Relaxed structures from a DFT study of gaseous CoCl(CO)3; name: tricarbonylchlorocobalt

They can include metastable forms and fragments. An ion may have rearranged or come apart. Learned potentials proposed many of the starting structures.

The cation of CoCl(CO)3 (3 C, 1 Cl, 1 Co and 3 O atoms, charge +1, quartet), relaxed in ωB97X-D3(BJ):
8
pbc="F F F"
Co 0.023 -0.317 -0.098
Cl 0.178 -2.313 -0.704
C -1.985 0.116 0.266
O -3.08 0.244 0.432
C 0.766 0.904 -1.619
O 1.183 1.465 -2.487
C 1.145 -0.064 1.643
O 1.769 -0.036 2.566

The anion of CoCl(CO)3 (3 C, 1 Cl, 1 Co and 3 O atoms, charge -1, doublet), relaxed in ωB97X-D3(BJ):
8
pbc="F F F"
Co 0.055 -0.436 0
Cl 0.643 -2.574 -0.578
C -1.727 -0.212 -0.006
O -2.851 0.035 0.019
C 0.539 0.828 -1.213
O 0.855 1.611 -1.989
C 0.974 0.142 1.431
O 1.51 0.606 2.338
